Relaxed structures from a DFT study of one CH4 molecule in organosilicate glass (SiCOH) with CH2 as a quarter of its bridges (modelled as Si32C16O48H32)

They can include metastable forms, forms that only their symmetry keeps from distorting, and reference structures, such as a clean host or a free molecule. Many lattices were held, and may come from another functional. Learned potentials proposed many of the starting structures, and made any amorphous part.

A cell of the film with one added CH4 (17 C, 36 H, 48 O and 32 Si atoms), relaxed in r2SCAN+rVV10:
133
Lattice="12.4767 0.0585 -0.1955 0.0595 11.8126 0.023 -0.1961 0.0232 11.8297" pbc="T T T"
Si 1.952 10.891 0.06
H 2.322 3.843 0.165
C 2.349 2.778 0.425
C 10.308 0.244 0.501
H 7.679 8.507 0.486
H 1.301 2.481 0.584
O 0.494 11.217 0.623
Si 6.71 6.256 0.669
H 9.416 11.554 0.735
H 10.164 1.297 0.776
H 7.405 3.898 0.935
H 8.904 7.313 0.903
H 2.46 5.877 1.009
O 5.181 6.743 1.095
C 7.877 7.639 1.132
O 5.316 11.782 1.236
O 2.944 10.684 1.32
Si 11.751 11.304 1.491
C 7.156 4.712 1.627
O 11.407 9.752 1.92
O 4.748 3.223 1.95
H 11.944 5.083 2.008
C 2.515 6.241 2.042
Si 3.222 2.668 2.057
H 1.948 7.183 2.066
H 8.049 4.901 2.238
Si 4.018 11.526 2.18
H 7.646 11.4 2.272
H 8.004 1.302 2.453
Si 4.282 6.628 2.462
O 3.296 1.127 2.6
Si 5.824 4.151 2.757
H 11.697 1.438 2.949
Si 7.856 8.233 2.883
C 7.877 0.349 2.968
C 12.218 0.471 2.957
H 0.811 0.638 3.04
C 12.338 4.98 3.028
O 2.363 3.552 3.115
O 6.631 9.273 3.138
O 9.261 8.958 3.234
H 12.11 3.951 3.349
Si 1.735 5.067 3.253
O 4.981 5.431 3.341
O 4.327 8.001 3.334
Si 10.866 9.086 3.3
H 8.805 0.048 3.462
O 11.562 7.644 3.533
O 4.431 10.664 3.467
H 7.084 0.441 3.713
Si 5.173 9.275 3.847
O 6.48 3.32 3.977
O 7.631 7.042 3.98
H 9.214 2.209 4.088
Si 11.464 6.143 4.189
O 9.865 5.775 4.34
O 11.25 10.075 4.513
O 2.16 5.645 4.716
Si 12.017 11.513 4.652
H 9.83 3.628 4.903
C 9.178 2.76 5.037
Si 8.545 6.334 5.127
Si 7.435 3.368 5.295
O 10.994 0.679 5.49
O 5.273 9.25 5.466
H 1.53 10.189 5.5
H 1.786 0.115 5.601
C 1.095 11.149 5.805
C 12.195 6.035 5.898
C 7.512 5.071 5.973
H 6.499 5.492 6.03
Si 9.881 1.555 6.249
Si 1.524 5.536 6.212
O 9.068 7.378 6.269
O 6.229 11.584 6.29
O 6.677 2.375 6.357
H 1.394 3.055 6.399
H 12.04 7.016 6.367
H 11.586 5.324 6.476
O 8.634 0.62 6.738
H 3.007 3.709 6.653
Si 6.047 10.017 6.657
O 7.515 9.373 6.846
C 1.945 3.856 6.912
Si 7.055 0.937 6.963
H 7.885 4.99 7.005
O 2.274 6.655 7.129
H 5.01 6.942 7.256
Si 8.46 8.24 7.505
O 10.611 2.212 7.563
O 11.648 10.499 7.586
Si 0.642 11.145 7.579
O 0.464 0.886 8.034
H 5.068 5.331 7.954
O 5.216 9.881 8.05
C 4.883 6.388 8.201
O 9.688 8.878 8.32
Si 11.884 1.953 8.545
O 7.577 7.302 8.494
O 1.682 10.314 8.514
O 6.74 0.979 8.556
Si 3.073 6.605 8.559
H -0.076 7.485 8.569
Si 1.735 3.701 8.743
Si 11.083 9.544 8.783
O 0.152 3.312 9.023
O 2.831 8.055 9.256
O 2.622 2.488 9.396
Si 6.216 6.96 9.364
C -0.089 8.235 9.369
Si 1.579 9.041 9.528
C 2.252 5.283 9.597
Si 5.736 9.857 9.594
O 7.277 10.426 9.617
O 9.035 0.572 9.733
Si 7.493 0.213 9.765
O 11.454 1.306 9.973
H 1.361 5.763 10.027
H 12.148 7.774 10.111
O 5.75 8.344 10.12
O 10.861 10.483 10.098
H 2.911 5.045 10.443
Si 10.404 0.186 10.518
H 5.93 4.879 10.617
H 7.608 5.358 10.559
O 4.898 10.827 10.59
C 6.592 5.755 10.704
Si 2.815 1.806 10.848
O 2.14 0.333 10.919
O 4.416 1.599 11.041
O 1.739 9.55 11.055
O 6.832 0.645 11.188
Si 5.272 0.31 11.477

A cell of the film with one added CH4 (17 C, 36 H, 48 O and 32 Si atoms), relaxed in r2SCAN+rVV10:
133
Lattice="12.4767 0.0585 -0.1955 0.0595 11.8126 0.023 -0.1961 0.0232 11.8297" pbc="T T T"
Si 1.956 10.914 0.054
H 3.336 3.925 0.312
H 7.915 9.336 0.334
H 9.675 9.016 0.431
C 10.334 0.339 0.465
C 2.784 2.995 0.518
H 1.72 3.279 0.529
H 5.87 3.672 0.451
H 10.301 1.401 0.744
Si 6.607 5.99 0.673
O 0.521 11.201 0.687
H 9.4 11.743 0.704
H 2.334 5.815 0.953
O 5.136 6.7 1
H 8.727 7.173 0.953
O 5.166 0.076 1.087
H 7.482 3.745 1.147
C 6.489 4.209 1.182
O 2.996 10.503 1.225
Si 11.723 11.325 1.481
C 8.006 6.761 1.661
O 11.331 9.783 1.912
H 11.875 5.155 2.027
C 2.443 6.155 1.988
H 8.52 5.904 2.126
H 1.852 7.082 2.063
Si 3.988 11.443 2.075
Si 3.188 2.521 2.278
Si 4.214 6.59 2.361
O 3.041 0.914 2.53
O 4.693 2.808 2.794
Si 5.741 4.045 2.836
C 12.134 0.5 2.949
H 0.703 0.747 3.024
H 11.539 1.422 2.972
C 12.278 4.995 3.036
O 6.652 9.036 2.993
Si 7.867 7.953 3.066
O 2.153 3.414 3.157
Si 1.674 4.992 3.234
O 4.907 5.392 3.232
O 4.268 7.961 3.242
O 9.251 8.794 3.215
H 12.005 3.971 3.33
Si 10.839 9.067 3.29
O 4.557 10.614 3.317
O 11.628 7.673 3.532
Si 5.207 9.188 3.722
O 6.878 3.813 3.938
H 9.17 2.105 4.051
Si 11.502 6.189 4.223
O 9.904 5.86 4.444
O 7.599 7.093 4.432
O 11.187 10.085 4.494
Si 12.006 11.497 4.62
H 9.994 3.519 4.708
O 2.184 5.594 4.66
C 9.284 2.725 4.954
Si 7.634 3.465 5.319
O 5.327 9.243 5.338
Si 8.677 6.358 5.401
H 1.778 0.15 5.471
O 11.06 0.664 5.529
H 1.573 10.212 5.494
C 1.111 11.177 5.735
C 12.288 6.09 5.907
O 6.706 2.363 6.107
Si 9.92 1.55 6.211
Si 1.607 5.55 6.182
C 7.85 4.994 6.309
H 12.175 7.088 6.349
O 6.216 11.596 6.271
H 1.48 3.073 6.408
H 11.677 5.415 6.524
O 9.28 7.441 6.463
O 8.643 0.628 6.641
H 6.875 5.376 6.632
Si 6.062 10.005 6.554
H 3.081 3.741 6.708
O 7.552 9.399 6.727
Si 7.068 0.979 6.846
C 2.01 3.885 6.923
O 2.412 6.671 7.051
H 8.427 4.762 7.215
H 5.093 6.83 7.284
O 10.584 2.246 7.534
Si 8.51 8.383 7.54
O 11.675 10.568 7.514
Si 0.659 11.234 7.51
O 5.17 9.801 7.909
O 0.464 0.962 8.01
H 5.095 5.301 8.145
C 4.932 6.381 8.279
H 12.372 7.629 8.27
O 6.813 1.172 8.446
O 9.647 9.125 8.401
O 1.716 10.4 8.421
Si 11.875 2.038 8.504
Si 3.11 6.661 8.534
O 7.583 7.46 8.49
Si 1.706 3.79 8.744
Si 11.126 9.666 8.753
O 0.107 3.422 8.932
O 2.849 8.136 9.174
C -0.08 8.309 9.275
O 7.181 10.547 9.339
Si 6.264 7.065 9.388
Si 1.59 9.12 9.421
O 2.519 2.586 9.49
Si 5.677 9.91 9.454
Si 7.492 0.287 9.626
C 2.179 5.4 9.561
O 9.058 0.534 9.663
H 1.255 5.915 9.864
O 11.439 1.452 9.956
H 12.182 7.842 10.019
O 5.74 8.445 10.102
O 11.053 10.628 10.066
H 6.487 4.887 10.385
O 4.85 10.893 10.448
Si 10.439 0.28 10.483
H 2.73 5.203 10.489
H 7.915 5.854 10.636
C 6.817 5.892 10.684
O 4.497 1.669 10.853
Si 2.892 1.915 10.905
O 1.702 9.662 10.931
H 8.827 10.018 10.939
H 8.497 8.305 10.952
O 2.164 0.476 11.095
O 6.843 0.628 11.081
Si 5.267 0.348 11.349
C 8.632 9.178 11.591

A cell of the film with one added CH4 (17 C, 36 H, 48 O and 32 Si atoms), relaxed in r2SCAN+rVV10:
133
Lattice="12.4767 0.0585 -0.1955 0.0595 11.8126 0.023 -0.1961 0.0232 11.8297" pbc="T T T"
H 10.077 5.106 -0.054
H 11.135 6.54 0.057
Si 1.898 11.024 0.056
H 2.236 3.961 0.166
C 2.279 2.897 0.429
C 10.248 0.372 0.509
H 7.623 8.655 0.513
H 1.236 2.59 0.6
O 0.435 11.339 0.617
Si 6.675 6.393 0.696
H 9.35 11.691 0.748
H 10.118 1.428 0.781
H 8.857 7.47 0.929
H 7.403 4.044 0.975
H 2.418 5.998 1.016
O 5.14 6.869 1.11
O 5.235 0.09 1.24
C 7.828 7.788 1.159
O 2.898 10.846 1.314
Si 11.696 11.423 1.489
C 7.125 4.854 1.661
O 4.691 3.382 1.906
O 11.35 9.87 1.908
Si 3.176 2.804 2.049
H 11.896 5.141 2.033
C 2.469 6.368 2.048
H 1.901 7.31 2.064
Si 3.981 11.662 2.191
H 7.998 5.054 2.297
Si 4.236 6.755 2.472
O 3.274 1.27 2.606
Si 5.766 4.278 2.751
Si 7.811 8.385 2.912
C 12.178 0.576 2.96
H 0.774 0.725 3.036
H 11.678 1.554 2.959
O 2.33 3.683 3.12
C 12.3 5.079 3.052
O 6.589 9.427 3.18
Si 1.694 5.193 3.261
O 4.287 8.129 3.34
O 9.209 9.129 3.256
Si 10.82 9.2 3.292
H 12.102 4.054 3.405
O 4.933 5.556 3.352
O 11.472 7.734 3.482
O 4.363 10.787 3.478
Si 5.119 9.407 3.865
O 6.388 3.402 3.96
O 7.61 7.179 3.998
H 8.991 2.085 4.089
Si 11.412 6.253 4.187
O 9.823 5.852 4.362
O 11.265 10.153 4.512
H 9.733 3.578 4.64
O 2.12 5.777 4.721
Si 11.986 11.614 4.655
C 9.069 2.767 4.953
Si 8.502 6.428 5.135
Si 7.361 3.445 5.265
O 10.935 0.759 5.488
O 5.199 9.366 5.486
H 1.523 10.337 5.516
H 1.736 0.27 5.624
C 1.062 11.285 5.819
C 12.161 6.226 5.893
C 7.467 5.148 5.95
H 6.453 5.563 6.022
Si 9.823 1.651 6.23
Si 1.477 5.681 6.216
O 6.612 2.471 6.348
H 12.059 7.245 6.292
O 9.021 7.454 6.296
O 6.193 11.676 6.302
H 1.302 3.201 6.405
H 11.533 5.587 6.53
H 2.925 3.829 6.645
Si 5.99 10.114 6.676
O 8.582 0.732 6.761
C 1.869 3.992 6.915
O 7.447 9.442 6.862
Si 6.999 1.043 6.97
H 7.842 5.05 6.98
O 2.248 6.784 7.134
H 4.976 7.056 7.279
O 10.563 2.346 7.523
Si 8.413 8.329 7.523
O 11.604 10.619 7.593
Si 0.596 11.272 7.59
O 0.406 1.014 8.041
H 5.024 5.446 7.979
O 5.159 9.993 8.072
C 4.843 6.504 8.225
O 9.642 8.991 8.32
H 12.35 7.669 8.387
Si 11.818 2.083 8.535
O 7.55 7.393 8.533
O 1.635 10.443 8.527
O 6.672 1.102 8.559
Si 3.032 6.731 8.571
Si 1.67 3.834 8.748
Si 11.032 9.667 8.789
O 0.086 3.441 9.027
C 12.341 8.423 9.186
O 2.788 8.182 9.266
O 2.566 2.626 9.402
Si 6.176 7.07 9.392
Si 1.534 9.167 9.538
C 2.186 5.417 9.602
Si 5.684 9.973 9.613
O 7.221 10.554 9.627
O 8.968 0.707 9.74
Si 7.428 0.343 9.77
O 11.376 1.441 9.962
H 1.292 5.91 10.013
H 12.105 7.904 10.123
O 5.713 8.46 10.139
O 10.794 10.613 10.097
H 9.964 6.288 10.42
Si 10.337 0.315 10.52
H 2.826 5.178 10.461
H 7.539 5.443 10.584
O 4.847 10.938 10.617
H 5.848 5.015 10.673
C 6.538 5.87 10.738
Si 2.747 1.929 10.85
H 11.35 5.222 10.77
O 2.061 0.461 10.899
O 4.343 1.704 11.063
O 1.698 9.673 11.067
O 6.771 0.78 11.191
C 10.536 5.801 11.214
Si 5.22 0.427 11.497

A cell of the film (16 C, 32 H, 48 O and 32 Si atoms), relaxed in r2SCAN+rVV10:
128
Lattice="12.4767 0.0585 -0.1955 0.0595 11.8126 0.023 -0.1961 0.0232 11.8297" pbc="T T T"
Si 1.966 10.884 0.05
H 2.303 3.82 0.153
C 2.347 2.757 0.419
C 10.314 0.229 0.501
H 7.687 8.521 0.502
H 1.304 2.449 0.59
O 0.503 11.204 0.61
Si 6.743 6.257 0.683
H 9.42 11.539 0.736
H 10.173 1.282 0.777
H 8.924 7.34 0.92
H 7.465 3.908 0.96
H 2.486 5.87 1.006
O 5.206 6.732 1.094
C 7.894 7.655 1.148
O 2.966 10.707 1.307
O 5.362 11.762 1.254
Si 11.765 11.285 1.483
C 7.191 4.718 1.647
O 4.758 3.247 1.898
O 11.424 9.732 1.906
Si 3.243 2.668 2.038
H 11.971 5.052 2.006
C 2.538 6.236 2.039
H 1.972 7.178 2.061
Si 4.048 11.526 2.182
H 8.066 4.915 2.28
Si 4.306 6.62 2.459
O 3.341 1.134 2.596
Si 5.834 4.143 2.74
Si 7.879 8.251 2.902
C 12.244 0.441 2.953
H 0.839 0.594 3.029
H 11.74 1.417 2.952
C 12.366 4.954 3.026
O 2.395 3.548 3.108
Si 1.762 5.059 3.249
O 9.28 8.99 3.246
O 6.661 9.297 3.173
H 12.154 3.922 3.347
O 5.002 5.422 3.34
O 4.361 7.996 3.325
Si 10.89 9.064 3.289
O 11.547 7.601 3.492
O 4.432 10.653 3.471
Si 5.189 9.274 3.855
O 6.456 3.27 3.951
O 7.674 7.043 3.984
H 9.058 1.951 4.082
Si 11.48 6.113 4.179
O 9.889 5.717 4.346
O 11.326 10.021 4.508
H 9.802 3.443 4.633
Si 12.052 11.479 4.649
O 2.185 5.638 4.712
C 9.136 2.632 4.946
Si 8.57 6.294 5.12
Si 7.429 3.312 5.256
O 11.001 0.623 5.481
O 5.266 9.23 5.475
H 1.587 10.196 5.504
H 1.805 0.128 5.62
C 1.129 11.143 5.811
C 7.538 5.015 5.941
C 12.223 6.052 5.887
H 6.524 5.431 6.018
Si 9.889 1.514 6.222
Si 1.545 5.533 6.207
O 6.679 2.339 6.34
H 12.093 7.055 6.319
O 9.089 7.325 6.278
O 6.252 11.546 6.294
H 1.397 3.051 6.39
H 11.604 5.378 6.497
H 3.013 3.695 6.643
O 8.645 0.595 6.748
Si 6.056 9.982 6.664
O 7.517 9.317 6.843
C 1.953 3.847 6.905
Si 7.063 0.91 6.961
H 7.918 4.918 6.969
O 2.305 6.642 7.128
H 5.036 6.911 7.27
O 10.627 2.204 7.516
Si 8.477 8.198 7.505
O 11.668 10.474 7.582
Si 0.661 11.126 7.581
O 0.471 0.868 8.031
H 5.086 5.304 7.975
O 5.227 9.855 8.06
C 4.903 6.362 8.218
O 9.703 8.855 8.309
Si 11.886 1.941 8.524
O 7.603 7.263 8.503
O 1.697 10.296 8.521
O 6.74 0.968 8.551
Si 3.092 6.587 8.564
H -0.066 7.467 8.583
Si 1.742 3.688 8.736
Si 11.094 9.527 8.78
O 0.157 3.297 9.007
O 2.846 8.036 9.263
O 2.635 2.479 9.392
Si 6.241 6.934 9.377
C -0.078 8.221 9.38
Si 1.594 9.023 9.535
C 2.255 5.269 9.594
Si 5.753 9.836 9.602
O 7.288 10.418 9.613
O 9.036 0.57 9.731
Si 7.496 0.206 9.761
O 11.446 1.299 9.953
H 1.36 5.753 10.013
H 12.159 7.764 10.123
O 5.779 8.323 10.127
O 10.859 10.474 10.088
H 2.903 5.028 10.447
Si 10.405 0.177 10.511
H 7.638 5.341 10.573
O 4.916 10.8 10.606
H 5.959 4.864 10.651
C 6.624 5.74 10.723
Si 2.816 1.787 10.841
O 2.131 0.318 10.891
O 4.412 1.565 11.056
O 1.761 9.532 11.062
O 6.839 0.64 11.183
Si 5.288 0.288 11.488

A cell of the film with one added CH4 (17 C, 36 H, 48 O and 32 Si atoms), relaxed in r2SCAN+rVV10:
133
Lattice="12.0024 0.1335 0.069 0.1336 11.9619 -0.0575 0.0689 -0.0571 11.9627" pbc="T T T"
H 1.142 5.518 0.098
Si 3.196 9.634 0.103
H 7.196 0.172 0.158
H 4.364 7.579 0.4
C 4.732 8.62 0.353
O 10.419 9.991 0.448
O 5.245 2.763 0.641
C 8.262 11.791 0.562
H 8.786 0.706 0.707
O 6.341 5.012 1.474
Si 10.423 6.485 1.528
O 7.121 7.53 1.455
O 2.375 9.817 1.504
H 9.095 4.457 1.697
Si 5.947 8.652 1.747
Si 5.695 3.595 1.933
O 11.887 5.979 2.036
Si 10.456 9.567 2.002
O 10.234 7.976 2.139
O 6.654 10.079 2.058
C 9.078 5.434 2.196
Si 7.357 6.08 2.177
Si 7.911 11.109 2.235
O 11.892 10 2.586
O 6.804 2.734 2.72
Si 1.413 9.37 2.737
O 2.31 5.34 2.813
O 9.24 10.317 2.776
O 4.434 3.83 2.9
O 1.4 7.772 2.977
Si 0.971 6.211 3.124
O 5.173 8.172 3.108
H 11.904 2.298 3.229
H 9.292 5.256 3.26
O 7.427 0.266 3.405
O 6.879 6.266 3.741
H 4.173 11.8 3.703
H 11.357 0.705 3.828
H 1.074 0.995 3.824
Si 3.479 4.769 3.797
C 0.06 1.39 3.916
Si 7.168 1.775 3.974
H 9.201 3.073 4.085
O 1.919 10.112 4.069
Si 5.548 7.055 4.232
H 5.263 10.516 4.179
O 4.327 6.02 4.407
H 11.455 5.101 4.551
C 4.512 11.211 4.569
C 8.616 2.513 4.826
H 2.257 2.942 4.788
C 0.243 5.681 4.76
O 5.885 1.646 4.974
H 11.921 1.947 4.982
H 9.269 1.683 5.134
C 2.702 3.866 5.183
Si 3.046 10.282 5.204
H 11.748 6.656 5.329
O 5.855 7.772 5.654
O 3.453 8.802 5.745
Si 5.155 0.453 5.787
H 3.449 3.561 5.928
Si 1.344 4.829 6
H 9.62 5.627 6.018
H 7.886 5.878 6.182
O 2.383 11.102 6.447
Si 8.487 3.465 6.453
C 8.734 5.307 6.583
O 3.99 1.116 6.728
Si 4.697 8.306 6.661
O 6.366 11.72 6.751
O 1.941 6.002 6.947
H 11.057 0.278 7.009
O 0.501 3.8 6.961
H 6.099 3.59 7.156
O 9.79 2.877 7.263
H 9.502 11.862 7.292
Si 2.704 0.396 7.42
O 1.462 1.407 7.446
H 6.768 1.97 7.394
C 6.991 3.039 7.482
O 4.229 7.101 7.609
O 5.178 9.533 7.581
C 10.322 0.189 7.821
O 7.736 9.91 8.049
Si 6.303 10.634 7.967
Si 0.864 2.739 8.134
Si 2.738 6.745 8.122
H 11.33 6.216 8.236
Si 8.943 5.85 8.38
O 8.396 7.387 8.436
H 1.195 10.555 8.435
Si 10.095 1.903 8.527
O 1.938 8.086 8.523
O 10.197 9.355 8.539
O 3.212 11.837 8.846
H 10.917 4.669 8.916
Si 8.678 8.898 8.907
C 10.7 5.741 9.007
Si 10.849 10.808 8.969
O 11.56 2.454 9.068
O 1.996 3.351 9.104
Si 7.397 3.395 9.249
O 7.985 4.923 9.343
C 0.604 10.374 9.338
O 2.923 5.812 9.411
C 5.921 11.389 9.61
H 6.421 0.322 9.751
C 8.746 2.207 9.803
Si 1.201 8.704 9.845
H 8.318 1.24 10.087
H 0.911 11.133 10.067
Si 4.217 11.904 10.123
O 6.043 3.286 10.165
Si 2.346 4.517 10.186
O 10.022 11.336 10.292
O 12.072 7.793 10.413
H 6.308 10.694 10.365
Si 11.496 6.279 10.605
O 4.139 1.481 10.652
H 9.217 2.595 10.719
C 8.384 9.069 10.73
H 7.311 9.042 10.939
O 2.301 8.778 11.044
Si 4.783 2.887 11.089
O 3.597 3.986 11.081
C 0.85 4.985 11.138
H 8.791 8.166 11.207
H 5.346 8.599 11.361
O 3.641 11.008 11.361
H 0.354 4.06 11.473
Si 9.277 10.52 11.478
O 10.439 6.38 11.869

A cell of the film with one added CH4 (17 C, 36 H, 48 O and 32 Si atoms), relaxed in r2SCAN+rVV10:
133
Lattice="12.0024 0.1335 0.069 0.1336 11.9619 -0.0575 0.0689 -0.0571 11.9627" pbc="T T T"
H 1.139 5.489 0.129
Si 3.206 9.626 0.102
H 7.187 0.162 0.179
H 4.373 7.577 0.421
C 4.741 8.618 0.377
O 10.42 9.997 0.47
O 5.259 2.758 0.645
C 8.255 11.787 0.583
H 8.773 0.707 0.727
H 1.332 1.239 0.731
H 2.908 1.339 1.546
O 6.362 5.007 1.471
O 7.125 7.532 1.488
O 2.359 9.808 1.488
C 1.853 1.613 1.616
Si 10.424 6.486 1.552
H 1.767 2.701 1.664
H 9.107 4.455 1.759
Si 5.947 8.65 1.778
Si 5.707 3.595 1.934
Si 10.458 9.571 2.023
O 11.891 5.985 2.055
O 6.651 10.078 2.094
C 9.083 5.441 2.237
Si 7.359 6.077 2.199
O 10.239 7.98 2.155
Si 7.911 11.107 2.259
H 1.412 1.161 2.508
O 11.894 10.006 2.608
O 6.809 2.733 2.73
Si 1.418 9.377 2.741
O 2.312 5.347 2.814
O 9.239 10.315 2.797
O 4.442 3.841 2.893
O 1.407 7.78 2.994
Si 0.977 6.22 3.138
O 5.167 8.161 3.134
H 9.295 5.289 3.305
O 7.433 0.27 3.426
H 4.212 11.787 3.711
Si 3.475 4.76 3.796
O 6.861 6.245 3.759
Si 7.175 1.781 3.988
H 9.182 3.115 4.085
O 1.946 10.129 4.059
H 5.294 10.507 4.217
Si 5.536 7.039 4.255
O 4.312 6.006 4.433
H 11.442 5.143 4.577
C 4.539 11.208 4.589
H 2.211 2.932 4.724
C 8.626 2.531 4.83
C 0.255 5.697 4.779
O 5.892 1.657 4.989
H 9.301 1.711 5.119
C 2.678 3.83 5.154
Si 3.06 10.286 5.209
H 11.791 6.684 5.359
O 5.847 7.751 5.678
Si 5.172 0.458 5.804
O 3.454 8.802 5.752
H 3.415 3.481 5.889
Si 1.353 4.813 6.001
H 9.646 5.627 6.051
H 7.911 5.885 6.198
Si 8.497 3.47 6.467
O 2.392 11.105 6.45
C 8.753 5.31 6.605
O 4.003 1.113 6.747
Si 4.695 8.314 6.677
O 6.393 11.737 6.767
O 1.997 5.968 6.936
H 11.068 0.27 7.033
O 0.508 3.8 6.976
H 6.109 3.61 7.169
O 9.793 2.868 7.276
H 9.512 11.851 7.309
Si 2.712 0.394 7.429
H 6.765 1.985 7.401
O 1.472 1.406 7.455
C 6.997 3.051 7.492
O 5.186 9.557 7.57
O 4.224 7.138 7.659
C 10.33 0.181 7.841
Si 6.317 10.644 7.975
Si 0.869 2.735 8.146
Si 2.733 6.735 8.134
O 7.744 9.908 8.064
H 11.333 6.252 8.264
Si 8.952 5.851 8.404
Si 10.098 1.896 8.541
O 8.397 7.385 8.46
O 1.878 8.048 8.519
H 1.208 10.559 8.476
O 10.203 9.349 8.567
H 10.944 4.687 8.917
Si 8.68 8.896 8.929
O 3.214 11.832 8.856
C 10.712 5.755 9.028
Si 10.854 10.804 8.995
O 11.564 2.449 9.079
O 1.997 3.341 9.123
Si 7.402 3.395 9.261
O 7.998 4.92 9.367
O 2.915 5.805 9.426
C 0.608 10.365 9.371
C 5.927 11.385 9.622
H 6.433 0.311 9.782
C 8.747 2.202 9.816
Si 1.198 8.688 9.861
H 8.318 1.235 10.098
H 0.91 11.114 10.113
Si 4.222 11.901 10.131
O 6.042 3.286 10.168
Si 2.344 4.509 10.205
O 10.024 11.336 10.313
H 6.301 10.676 10.37
O 12.075 7.793 10.476
Si 11.499 6.274 10.638
O 4.143 1.478 10.66
H 9.217 2.588 10.732
C 8.386 9.069 10.752
O 2.342 8.761 11.018
H 7.314 9.037 10.966
Si 4.787 2.884 11.097
O 3.599 3.981 11.097
C 0.848 4.97 11.162
H 8.799 8.167 11.227
H 5.364 8.595 11.389
O 3.649 11.004 11.369
H 0.349 4.042 11.482
Si 9.276 10.521 11.499
O 10.431 6.364 11.894

A cell of the film with one added CH4 (17 C, 36 H, 48 O and 32 Si atoms), relaxed in r2SCAN+rVV10:
133
Lattice="12.0024 0.1335 0.069 0.1336 11.9619 -0.0575 0.0689 -0.0571 11.9627" pbc="T T T"
H 1.144 5.566 0.049
H 7.196 0.221 0.108
Si 3.192 9.667 0.052
C 4.724 8.648 0.309
H 4.352 7.609 0.365
O 10.412 10.029 0.399
C 8.258 11.831 0.513
O 5.243 2.8 0.593
H 8.787 0.743 0.662
O 6.339 5.051 1.428
O 7.118 7.567 1.414
O 2.364 9.85 1.448
Si 10.417 6.517 1.483
H 9.089 4.489 1.67
Si 5.942 8.687 1.701
Si 5.693 3.633 1.885
O 11.882 6.015 1.99
Si 10.447 9.603 1.952
O 6.646 10.118 2.005
Si 7.353 6.117 2.136
O 10.228 8.012 2.086
C 9.074 5.469 2.161
Si 7.903 11.147 2.184
O 11.883 10.036 2.537
O 6.803 2.775 2.673
Si 1.406 9.407 2.685
O 9.23 10.353 2.726
O 2.305 5.377 2.765
O 4.431 3.868 2.851
O 1.394 7.809 2.929
Si 0.967 6.248 3.077
O 5.169 8.211 3.065
H 9.288 5.301 3.226
H 11.957 2.345 3.282
O 7.417 0.304 3.355
Si 3.474 4.805 3.748
O 6.871 6.302 3.698
H 4.159 11.847 3.658
H 11.373 0.752 3.842
Si 7.16 1.812 3.926
H 1.081 1.041 3.954
C 0.063 1.437 3.978
H 9.217 3.079 4.049
O 1.914 10.153 4.015
H 5.253 10.56 4.122
Si 5.542 7.093 4.188
O 4.319 6.059 4.36
H 11.446 5.146 4.509
C 4.503 11.253 4.52
H 2.26 2.972 4.739
C 0.242 5.719 4.714
C 8.609 2.538 4.786
O 5.875 1.687 4.923
H 11.859 1.994 5.032
H 9.241 1.698 5.111
C 2.7 3.899 5.133
Si 3.038 10.32 5.153
H 11.755 6.698 5.287
O 5.845 7.809 5.611
Si 5.149 0.491 5.738
O 3.444 8.839 5.691
H 3.449 3.6 5.878
Si 1.343 4.861 5.95
H 9.616 5.664 5.97
H 7.882 5.916 6.136
Si 8.482 3.502 6.406
O 2.377 11.14 6.398
C 8.731 5.344 6.535
Si 4.686 8.35 6.613
O 3.986 1.15 6.685
O 6.368 11.761 6.697
O 0.5 3.836 6.916
O 1.951 6.031 6.892
H 11.057 0.316 6.962
H 6.095 3.629 7.109
O 9.786 2.917 7.217
H 9.5 11.901 7.238
H 6.761 2.009 7.345
Si 2.698 0.43 7.374
O 1.459 1.443 7.402
C 6.986 3.077 7.434
O 5.166 9.585 7.523
O 4.219 7.155 7.574
C 10.319 0.227 7.771
Si 6.298 10.677 7.914
O 7.726 9.942 7.998
Si 0.861 2.776 8.089
Si 2.729 6.781 8.075
H 11.326 6.27 8.192
Si 8.941 5.886 8.333
O 8.39 7.421 8.391
H 1.189 10.589 8.389
Si 10.09 1.94 8.479
O 1.907 8.11 8.472
O 10.188 9.393 8.489
O 3.204 11.872 8.801
H 10.925 4.715 8.859
Si 8.669 8.934 8.859
Si 10.841 10.845 8.92
O 11.555 2.491 9.021
C 10.7 5.784 8.959
O 1.991 3.386 9.061
Si 7.393 3.43 9.201
O 7.986 4.956 9.296
C 0.596 10.409 9.292
O 2.919 5.848 9.363
C 5.917 11.43 9.558
H 6.415 0.365 9.7
C 8.739 2.239 9.754
Si 1.189 8.738 9.799
H 8.31 1.27 10.03
H 0.903 11.168 10.021
O 6.038 3.323 10.117
Si 2.342 4.554 10.14
Si 4.213 11.941 10.075
O 10.015 11.374 10.242
H 6.306 10.735 10.311
O 12.059 7.835 10.384
O 4.134 1.517 10.606
Si 11.49 6.316 10.563
H 9.208 2.62 10.673
C 8.374 9.109 10.682
H 7.301 9.085 10.889
Si 4.779 2.924 11.042
O 3.593 4.022 11.034
O 2.302 8.813 10.985
C 0.849 5.027 11.094
H 8.778 8.206 11.161
H 5.337 8.616 11.317
O 3.642 11.041 11.313
H 0.355 4.104 11.437
Si 9.27 10.559 11.428
O 10.428 6.405 11.824
